Relaxed point defects in Hf4CO (P21/c)

Each is one defect in a periodic cell, named by the atoms that it adds and removes. Nearby atoms may have rearranged, and its site needn't be the most stable one. Unless it was free, the lattice is the bulk crystal's, which may come from another functional.

One interstitial O atom (C12Hf48O13), relaxed in r2SCAN with the lattice free:
73
Lattice="-0.0063 -10.4417 0.002 -9.5902 5.2137 5.6105 9.4244 -20.874 -16.8086" pbc="T T T"
Hf 6.203 -24.707 -14.907
Hf 6.207 -19.489 -14.919
C 7.847 -18.269 -14.006
Hf 6.252 -22.155 -13.108
Hf 6.278 -16.919 -13.096
Hf 4.628 -24.888 -12.101
Hf 4.634 -19.667 -12.102
Hf 1.411 -19.526 -12.115
O 3.054 -23.49 -11.201
O 3.054 -18.272 -11.202
Hf 4.708 -22.234 -10.298
Hf 1.483 -22.094 -10.302
Hf 4.695 -17.016 -10.298
Hf 1.477 -16.879 -10.295
Hf -0.169 -19.625 -9.312
Hf 3.059 -19.488 -9.312
Hf -0.16 -14.389 -9.333
Hf 3.062 -14.267 -9.309
O 1.494 -20.87 -8.4
C -1.734 -18.273 -8.393
C 4.709 -18.27 -8.405
O 1.467 -15.657 -8.368
C 4.712 -13.049 -8.406
Hf -0.112 -17.046 -7.484
Hf 3.15 -16.921 -7.498
Hf -0.078 -11.827 -7.513
Hf 3.149 -11.684 -7.495
Hf -1.746 -19.549 -6.506
Hf 1.512 -14.4 -6.516
Hf -1.715 -14.323 -6.517
Hf 1.498 -9.198 -6.505
C -3.277 -15.673 -5.6
O -0.086 -15.663 -5.6
C 3.105 -15.653 -5.6
O -0.075 -13.024 -5.601
C -3.309 -10.457 -5.592
C 3.144 -10.428 -5.61
O -0.09 -7.861 -5.601
Hf -1.684 -16.926 -4.684
Hf 1.574 -11.777 -4.694
Hf -1.664 -11.687 -4.698
Hf 1.55 -6.561 -4.685
Hf -3.322 -14.405 -3.702
Hf -0.06 -14.28 -3.716
Hf -3.314 -9.2 -3.707
Hf -0.087 -9.058 -3.689
C 1.562 -13.053 -2.807
O -1.666 -10.456 -2.8
O -1.632 -5.228 -2.834
Hf -3.231 -11.838 -1.888
Hf -0.003 -11.701 -1.888
Hf -3.227 -6.618 -1.893
Hf -0.006 -6.495 -1.869
Hf -1.655 -9.233 -0.898
Hf -4.88 -9.092 -0.902
Hf -1.642 -4.006 -0.907
Hf -4.86 -3.868 -0.904
O -3.225 -7.836 0.001
O -3.219 -2.613 0
C -0.001 -0.003 0
Hf -1.569 -6.575 0.913
Hf -4.8 -6.438 0.901
Hf -1.577 -1.358 0.913
Hf -4.8 -1.217 0.9
Hf -6.423 -9.171 1.908
Hf -6.443 -3.966 1.894
O -4.798 -5.226 2.804
C -8.012 -2.616 2.804
O -4.795 -0.005 2.803
Hf -6.374 -6.619 3.707
Hf -6.372 -1.396 3.717
Hf -8.027 -3.878 4.695
C -9.589 -0.008 5.606
